Relaxed structures: amorphous Zr50N28W22

A learned potential made each cell by melting and quenching, and DFT then relaxed it at 0 K.

A cell of the glass, with its volume free (28 N, 22 W and 50 Zr atoms), relaxed in r2SCAN:
100
Lattice="11.8057 0 0 0 11.8057 0 0 0 11.8057" pbc="T T T"
N 1.139 10.137 0.267
Zr 5.637 11.667 0.338
Zr 0.687 3.023 0.45
Zr 6.895 2.939 0.578
N 9.171 9.904 0.552
Zr 11.699 6.026 0.727
N 3.468 0.18 0.827
Zr 6.758 6.514 1.17
Zr 3.346 7.179 1.192
N 7.993 4.711 1.289
Zr 1.288 0.167 1.386
N 8.747 1.793 1.351
W 9.817 8.241 1.538
Zr 9.946 11.78 1.662
N 5.377 8.296 1.838
Zr 9.73 3.633 2.027
Zr 0.618 8.997 2.009
Zr 4.348 4.427 2.105
Zr 3.96 10.027 2.253
N 11.725 4.671 2.447
Zr 7.278 9.735 2.356
Zr 4.065 1.43 2.492
N 5.906 2.783 2.547
N 5.689 11.449 2.645
N 0.004 11.158 2.993
Zr 7.436 1.104 3.069
W 7.067 4.456 3.233
N 3.678 6.114 3.261
N 8.884 11.26 3.464
Zr 1.08 3.487 3.725
N 3.404 3.071 3.754
Zr 5.332 7.558 3.819
Zr 11.394 6.431 3.875
Zr 10.422 9.616 4.002
Zr 8.323 7.239 4.085
Zr 2.401 7.536 4.216
N 0.537 8.617 4.223
N 3.735 9.31 4.413
Zr 1.776 10.592 4.38
Zr 11.021 0.807 4.505
N 6.765 9.156 4.499
W 5.494 2.779 4.62
Zr 5.065 11.048 4.787
Zr 9.38 4.069 5.088
Zr 3.674 4.789 5.082
Zr 8.197 10.613 5.429
Zr 2.861 1.691 5.487
N 9.571 6.258 5.488
W 7.619 1.972 6.013
N 1.849 3.565 5.995
Zr 6.715 5.081 6.134
W 1.196 5.483 6.159
N 3 11.429 6.17
Zr 0.418 8.358 6.391
W 9.479 8.076 6.606
Zr 6.437 8.535 6.652
Zr 11.76 2.744 6.75
Zr 3.416 9.325 6.835
W 0.821 11.772 6.8
W 10.657 5.675 7.113
W 5.394 2.752 7.177
W 6.504 11.763 7.182
Zr 4.239 6.217 7.699
W 10.764 10.249 7.679
Zr 9.573 0.736 7.97
Zr 3.704 0.36 8.157
Zr 2.654 3.51 8.15
Zr 8.707 3.526 8.248
N 4.929 8.273 8.195
Zr 8.178 6.559 8.358
W 1.573 6.639 8.503
W 8.068 10.14 8.623
N 9.348 8.57 8.731
W 1.266 9.793 8.816
N 3.345 10.107 8.921
N 9.871 5.362 9.055
W 5.521 10.048 9.257
Zr 6.753 1.291 9.521
Zr 5.975 4.228 9.524
Zr 0.826 1.216 9.591
Zr 11.647 4.209 9.607
Zr 10.875 7.367 9.551
W 6.048 7.208 9.668
W 3.46 8.049 9.821
N 1.796 3.21 10.328
N 7.798 3.187 10.324
W 2.242 5.295 10.595
Zr 8.329 8.386 10.918
Zr 11.044 10.66 10.864
W 1.237 8.365 11.022
Zr 2.96 10.666 11.004
Zr 9.637 1.911 11.059
Zr 3.606 2.204 11.117
Zr 8.892 5.074 11.056
W 8.111 11.115 11.064
W 4.665 5.687 11.259
N 10.601 3.961 11.73
N 9.844 6.978 11.732
W 5.457 8.875 11.693
N 11.53 0.929 11.757

A cell of the glass, with its volume free (28 N, 22 W and 50 Zr atoms), relaxed in r2SCAN:
100
Lattice="11.8341 0 0 0 11.8341 0 0 0 11.8341" pbc="T T T"
W 2.389 5.986 0.074
Zr 7.127 7.522 0.133
Zr 11.553 3.767 0.165
N 9.153 6.526 0.389
Zr 3.011 10.771 0.486
W 11.33 7.267 0.587
Zr 9.051 1.432 0.748
W 11.821 9.993 0.702
N 2.984 1.227 0.753
Zr 2.856 3.465 1.059
Zr 0.899 1.075 1.378
N 9.465 3.607 1.37
N 7.981 9.08 1.448
Zr 6.033 10.007 1.358
N 5.025 3.258 1.579
Zr 5.235 5.61 1.639
N 5.594 7.857 1.731
Zr 4.749 1.014 1.951
Zr 7.233 3.219 2.099
N 0.812 3.25 2.148
N 1.028 10.883 2.166
Zr 9.317 5.614 2.267
Zr 3.572 8.186 2.3
N 4.191 10.571 2.396
Zr 9.662 9.146 2.501
N 11.003 7.223 2.624
Zr 0.895 5.54 3.036
Zr 10.614 2.897 3.144
Zr 0.718 8.78 3.312
Zr 6.839 7.917 3.494
Zr 7.763 0.39 3.645
Zr 2.57 11.348 3.649
N 3.679 1.475 3.708
N 9.311 10.873 3.681
Zr 4.55 3.527 3.771
N 10.69 4.898 3.943
Zr 11.24 11.607 3.984
Zr 1.684 2.352 4.075
N 2.303 7.438 4.073
W 6.878 5.148 4.192
Zr 5.295 10.465 4.439
Zr 10.368 6.987 4.758
Zr 4.251 6.502 4.914
N 1.056 10.339 4.898
N 11.628 1.865 5.003
N 6.19 0.543 5.113
W 9.104 4.487 5.309
Zr 8.892 9.897 5.558
W 4.355 1.301 5.697
Zr 7.029 2.61 5.724
W 11.663 3.986 5.662
W 1.221 6.685 5.733
Zr 2.737 9.137 5.683
W 2.491 4.379 5.912
Zr 9.896 1.621 6.274
N 10.641 11.279 6.259
Zr 0.995 0.126 6.507
Zr 7.673 6.467 6.509
W 4.929 4.128 6.586
N 9.545 8.019 6.575
Zr 11.64 9.254 6.729
Zr 5.654 8.682 6.989
Zr 6.716 11.617 7.145
W 2.768 2.287 7.476
N 1.912 9.94 7.493
W 10.814 6.737 7.682
W 0.847 4.817 7.897
Zr 3.77 11.241 7.885
W 4.624 6.361 7.991
Zr 9.616 4.233 8.283
N 9.908 1.948 8.358
W 5.252 2.01 8.421
Zr 1.954 7.628 8.425
Zr 8.517 8.799 8.372
N 1.805 0.776 8.465
N 5.713 10.152 8.493
Zr 9.948 11.367 8.463
W 6.518 4.253 8.625
Zr 0.157 2.271 8.99
W 7.065 6.614 9.185
Zr 3.15 4.322 9.431
Zr 1.421 10.552 9.492
Zr 8.095 1.835 9.555
W 11.13 8.763 9.826
W 0.293 5.879 10.139
Zr 4.687 8.84 10.095
N 3.62 11.024 10.193
Zr 5.836 11.483 10.249
W 9.617 6.818 10.307
Zr 2.841 1.323 10.411
N 8.983 0.177 10.692
W 4.872 6.005 10.673
Zr 11.173 0.305 10.99
N 0.698 2.103 11.096
N 6.558 9.586 11.116
Zr 5.531 3.117 11.18
Zr 8.359 4.484 11.295
W 1.666 8.278 11.347
Zr 8.828 9.999 11.335
N 7.477 2.524 11.7

A cell of the glass, with its volume free (28 N, 22 W and 50 Zr atoms), relaxed in r2SCAN:
100
Lattice="11.806 0 0 0 11.806 0 0 0 11.806" pbc="T T T"
W 6.765 0.817 0.328
N 3.341 7.848 0.368
N 0.567 11.036 0.515
Zr 3.267 3.89 0.637
Zr 2.224 0.685 0.94
N 8.179 4.073 0.852
N 6.596 7.512 0.861
Zr 1.858 9.397 1.04
Zr 10.948 0.783 1.144
W 0.548 4.734 1.213
Zr 5.138 9.056 1.504
N 3.615 10.687 1.513
Zr 6.137 3.527 1.568
Zr 8.553 8.038 1.646
W 11.74 7.181 1.682
N 4.686 5.214 1.914
W 9.869 5.287 2.008
Zr 2.861 6.638 2.221
N 6.867 1.412 2.33
Zr 8.329 11.162 2.296
Zr 4.735 0.66 2.419
Zr 8.745 2.585 2.426
N 2.112 4.519 2.623
W 10.815 9.418 2.761
N 10.581 11.353 3.009
Zr 6.025 6.66 3.06
N 2.591 0.668 3.209
Zr 1.415 2.581 3.232
N 8.249 6.447 3.249
Zr 4.118 4.237 3.945
W 10.179 7.117 3.903
Zr 3.525 10.062 3.857
W 1.048 8.398 4.012
Zr 0.815 11.469 3.952
W 6.422 9.906 4.143
Zr 0.777 5.559 4.206
N 5.053 11.635 4.414
Zr 7.982 4.654 4.54
N 7.966 11.327 4.457
Zr 6.734 1.38 4.601
Zr 9.86 0.564 4.695
N 8.745 2.481 4.665
N 0.194 1.582 4.827
W 7.913 7.783 4.987
Zr 10.806 3.399 5.211
Zr 3.282 1.112 5.297
Zr 3.434 6.913 5.297
N 11.578 7.222 5.447
Zr 10.757 9.2 5.92
W 5.728 8.333 6.108
N 4.166 4.856 6.216
W 6.062 5.708 6.253
Zr 2.201 3.987 6.395
W 1.582 10.231 6.432
Zr 7.904 10.532 6.518
W 5.281 11.38 6.512
Zr 9.866 6.201 6.554
N 6.728 1.056 6.842
N 9.552 4.13 6.896
Zr 0.556 1.234 7.013
Zr 8.672 2.121 6.997
Zr 5.037 2.91 7.19
N 2.718 2.03 7.309
Zr 0.95 6.841 7.305
W 3.382 8.757 7.4
N 6.044 4.871 8.182
N 0.939 11.244 8.181
N 1.68 4.91 8.282
Zr 3.741 5.865 8.343
Zr 3.245 0.059 8.386
W 5.747 9.786 8.425
Zr 10.234 11.247 8.422
Zr 11.441 4.188 8.481
N 10.471 6.226 8.645
Zr 8.313 4.649 8.669
Zr 6.416 7.148 8.723
Zr 9.296 8.158 8.91
Zr 6.873 0.621 9.044
N 8.146 2.459 9.027
N 2.387 7.621 8.986
Zr 0.822 9.199 9.026
Zr 2.617 3.17 9.375
W 10.028 1.855 9.798
W 5.5 4.212 10.011
Zr 3.802 8.811 10.186
Zr 0.672 0.092 10.301
N 3.577 5.015 10.513
Zr 10.647 6.357 10.82
W 4.727 1.862 10.896
W 7.638 2.883 10.938
Zr 1.962 6.461 10.912
Zr 7.261 9.312 11.007
N 9.085 7.938 11.141
W 8.961 11.733 11.112
W 0.604 2.748 11.255
Zr 4.634 11.124 11.275
Zr 7.823 5.928 11.485
Zr 10.681 9.512 11.616
W 10.079 3.772 11.666
Zr 4.926 6.376 11.803

A cell of the glass, with its volume free (28 N, 22 W and 50 Zr atoms), relaxed in r2SCAN:
100
Lattice="11.8313 0 0 0 11.8313 0 0 0 11.8313" pbc="T T T"
Zr 4.833 1.456 0.311
Zr 7.467 5.692 0.43
W 3.079 5.84 0.574
W 6.977 11.029 0.609
W 2.553 3.421 0.813
N 5.272 5.823 0.773
N 8.744 0.192 0.892
Zr 11.393 10.032 0.892
N 0.204 8.008 1.003
Zr 1.911 0.277 1.068
W 10.617 1.178 1.193
Zr 7.806 2.193 1.206
Zr 4.186 10.091 1.207
Zr 0.402 5.913 1.532
Zr 9.959 4.123 1.642
Zr 7.796 8.536 1.819
N 7.679 4.288 2
Zr 5.361 4.121 2.145
W 0.733 2.627 2.451
Zr 4.811 7.141 2.547
Zr 1.618 8.375 2.891
Zr 8.784 11.325 2.954
Zr 5.921 0.771 3.243
N 1.709 0.89 3.304
N 3.815 9.074 3.265
N 7.97 1.617 3.383
W 11.774 11.764 3.371
Zr 3.28 2.334 3.606
Zr 2.58 5.329 3.619
Zr 5.961 9.66 3.58
W 9.902 2.058 3.689
N 0.66 6.457 3.681
Zr 10.291 7.181 3.819
Zr 3.07 11.081 4.042
Zr 7.883 4.462 4.077
W 10.95 9.588 4.207
N 1.629 3.476 4.375
Zr 11.54 4.55 4.375
N 7.031 11.238 4.579
W 5.155 5.218 4.887
N 4.317 0.796 4.96
W 5.196 2.638 5.387
Zr 3.828 8.142 5.395
W 8.37 9.926 5.372
Zr 0.721 1.843 5.514
Zr 7.063 7.409 5.501
Zr 7.715 1.303 5.667
N 3.253 5.98 5.777
W 9.874 3.175 5.994
Zr 1.046 6.797 6.025
N 3.375 10.258 6.063
Zr 10.385 11.77 6.111
Zr 5.538 11.158 6.332
W 9.931 5.859 6.429
Zr 1.294 9.962 6.419
W 10.328 8.498 6.525
Zr 2.832 3.952 6.583
Zr 3.114 0.563 7.038
Zr 7.578 4.649 7.111
N 10.957 1.916 7.164
W 5.074 5.75 7.466
N 0.354 8.392 7.482
N 1.791 2.26 7.611
N 6.759 6.998 7.589
N 7.06 0.692 7.771
Zr 5.714 2.664 8.048
Zr 11.805 3.864 7.967
Zr 8.34 10.587 7.99
N 1.326 5.573 8.282
W 8.631 7.556 8.275
Zr 9.018 1.819 8.396
Zr 5.413 8.721 8.414
N 4.645 10.899 8.411
N 3.955 4.256 8.53
N 1.476 10.868 8.451
Zr 0.305 0.814 8.636
W 11.524 6.815 8.604
N 10.153 11.581 8.565
Zr 3.113 6.485 9.07
Zr 11.36 9.669 9.111
W 9.534 5.298 9.446
Zr 2.915 2.535 9.509
W 6.79 6.144 9.516
Zr 6.104 0.134 9.656
Zr 3.075 10.541 9.75
N 3.611 8.499 9.854
N 5.262 2.126 10.14
W 7.535 3.487 10.319
Zr 0.768 4.97 10.578
Zr 4.923 4.433 10.726
Zr 8.02 9.042 10.662
Zr 9.611 11.798 10.735
W 10.03 3.15 10.847
N 10.101 9.626 11
W 0.541 2.063 11.247
Zr 10.532 7.39 11.265
Zr 5.201 7.712 11.322
Zr 1.923 8.066 11.423
N 11.818 0.112 11.517
N 10.598 5.164 11.591

A cell of the glass, with its volume free (28 N, 22 W and 50 Zr atoms), relaxed in r2SCAN:
100
Lattice="11.7952 0 0 0 11.7952 0 0 0 11.7952" pbc="T T T"
N 1.703 3.282 0.222
Zr 10.304 5.599 0.298
W 4.713 0.745 0.536
N 6.405 8.928 0.505
Zr 7.7 10.563 0.514
Zr 11.683 11.082 0.539
Zr 11.223 2.381 0.755
W 4.978 7.534 0.793
Zr 2.452 5.5 0.867
N 8.097 5.221 1.242
W 8.569 3.267 1.324
Zr 7.918 7.454 1.291
N 3.869 9.204 1.367
N 1.13 0.817 1.459
Zr 0.485 7.779 1.49
Zr 5.87 4.937 1.679
N 3.856 4.141 1.804
Zr 2.656 10.873 1.912
Zr 2.558 2.367 2.226
W 9.973 9.688 2.158
Zr 6.736 1.417 2.258
N 10.63 6.359 2.277
W 9.224 0.273 2.723
Zr 5.685 10.027 2.655
N 1.858 6.265 2.838
W 3.243 7.924 2.82
Zr 0.139 4.834 3.24
Zr 0.018 0.576 3.33
Zr 8.671 5.376 3.443
W 4.661 0.795 3.837
W 8.22 8.958 3.816
Zr 3.487 4.966 3.873
Zr 5.886 7.166 3.893
W 10.483 7.53 3.948
Zr 0.764 9.592 4.286
Zr 6.565 3.202 4.546
Zr 9.855 2.655 4.659
W 1.287 7.027 4.656
W 3.75 9.847 4.707
W 2.462 0.303 4.924
N 9.71 0.437 4.856
Zr 7.329 0.226 5.026
W 1.272 2.581 5.009
W 9.867 10.262 5.259
N 11.673 3.947 5.385
W 3.914 2.764 5.662
W 10.564 5.567 5.737
N 7.908 2.323 5.986
W 11.659 0.272 6.129
W 5.819 5.211 6.113
Zr 8.455 7.205 6.105
N 3.792 4.886 6.242
Zr 3.752 7.204 6.151
N 11.612 9.958 6.489
Zr 1.636 4.983 6.61
Zr 6.555 9.258 6.604
N 4.218 9.447 6.655
W 8.436 4.222 6.799
N 6.781 11.555 7.05
Zr 4.647 11.65 6.973
Zr 0.143 7.795 7.143
Zr 1.922 10.222 7.071
Zr 9.06 0.982 7.31
Zr 11.272 3.221 7.5
Zr 2.234 1.776 7.741
Zr 6.465 2.394 7.85
N 8.061 7.974 8.075
W 6.396 6.55 8.159
Zr 9.639 9.615 8.215
N 0.593 5.753 8.421
Zr 4.156 4.34 8.453
N 1.906 8.7 8.538
Zr 4.25 8.795 8.727
Zr 9.621 6.314 8.82
Zr 11.656 0.443 8.95
N 7.961 1.35 9.185
N 4.543 10.921 9.169
Zr 6.814 11.214 9.197
N 0.695 2.3 9.3
Zr 9.281 3.197 9.645
N 5.33 2.903 9.65
W 4.335 1.013 9.752
Zr 1.676 6.951 9.833
N 11.124 10.427 10.046
Zr 1.024 4.183 10.099
Zr 7.174 8.274 10.16
Zr 1.383 9.911 10.248
N 8.425 10.059 10.234
W 4.666 6.413 10.302
N 3.049 5.149 10.373
Zr 9.413 0.25 10.569
Zr 7.279 5.216 10.724
Zr 6.901 2.042 11.045
N 8.865 6.948 10.987
Zr 10.143 8.772 11.03
Zr 1.927 1.273 11.138
Zr 4.646 10.112 11.324
Zr 4.08 3.447 11.438
N 9.348 2.158 11.565
N 0.538 6.256 11.586

A cell of the glass, with its volume free (28 N, 22 W and 50 Zr atoms), relaxed in r2SCAN:
100
Lattice="11.8057 0 0 0 11.8057 0 0 0 11.8057" pbc="T T T"
W 0.161 0.315 0.017
Zr 5.214 6.184 0.001
W 0.593 9.149 0.341
N 9.96 0.605 0.437
Zr 1.485 6.212 0.53
W 0.887 3.136 0.559
Zr 6.829 9.148 0.593
Zr 7.796 4.45 0.764
N 7.276 6.891 0.801
W 3.615 3.89 0.942
Zr 9.524 7.397 1.315
Zr 8.032 0.274 1.401
W 5.611 2.258 1.361
Zr 3.49 8.573 1.521
Zr 4.606 11.474 1.845
W 1.725 10.966 1.868
Zr 10.728 4.59 2.005
W 10.847 10.18 2.262
Zr 11.167 1.368 2.415
N 6.553 10.663 2.429
W 3.92 5.9 2.515
N 8.746 5.318 2.56
N 0.606 3.12 2.678
Zr 2.566 1.96 2.82
W 1.61 4.924 2.945
Zr 6.784 6.538 2.87
Zr 0.427 7.755 2.985
N 10.117 8.272 3.185
N 3.244 10.127 3.225
N 4.661 7.603 3.346
Zr 8.229 9.499 3.263
N 4.639 1.37 3.411
Zr 8.604 3.035 3.558
Zr 5.272 3.526 3.796
Zr 6.598 0.671 4.07
Zr 5.426 9.47 4.116
W 9.666 11.657 4.218
N 10.186 1.808 4.458
Zr 9.521 6.025 4.533
Zr 1.022 10.757 4.541
Zr 2.934 8.295 4.735
Zr 11.755 3.206 4.82
N 6.965 2.645 4.916
W 4.985 6.303 5.049
W 3.025 4.598 5.084
N 0.782 8.577 5.086
Zr 10.423 9.003 5.263
Zr 3.845 1.031 5.661
Zr 0.662 6.265 5.664
N 5.693 11.479 5.792
N 11.007 11.289 5.91
N 4.833 8.272 5.975
Zr 7.29 4.351 6.21
Zr 7.79 10.662 6.168
N 8.781 5.894 6.495
Zr 7.088 7.617 6.526
Zr 9.781 1.422 6.638
N 5.638 5.829 6.911
Zr 0.927 0.515 7.032
N 11.628 2.469 7.004
N 8.925 9.038 6.956
W 4.541 3.951 7.146
W 0.938 8.592 7.241
Zr 5.017 10.02 7.229
N 4.699 1.992 7.324
Zr 1.676 3.735 7.337
Zr 10.371 4.348 7.381
Zr 3.455 6.898 7.404
Zr 6.762 1.541 7.523
N 8.516 2.995 7.454
Zr 9.773 7.248 7.832
N 8.566 11.709 7.944
Zr 10.383 10.381 7.956
W 2.591 10.285 8.293
W 0.615 6.355 8.554
N 7.565 7.382 8.647
Zr 3.295 1.259 8.876
N 0.356 4.366 9.006
Zr 5.932 5.985 8.956
Zr 7.729 9.562 9.113
N 4.23 11.008 9.406
Zr 0.038 2.243 9.512
N 6.946 1.719 9.618
Zr 8.3 3.514 9.565
W 0.581 10.708 9.734
Zr 8.936 0.519 10.031
Zr 2.532 4.407 10.063
Zr 2.258 7.993 10.066
W 11.067 8.161 10.169
Zr 4.81 8.95 10.164
Zr 5.443 3.177 10.457
N 6.892 4.914 10.596
Zr 8.21 6.903 10.584
Zr 5.792 0.14 10.655
Zr 10.908 5.064 10.673
W 2.755 10.838 11.122
N 7.731 10.888 11.152
W 9.673 9.97 11.567
W 2.967 1.607 11.731
W 10.027 2.592 11.756
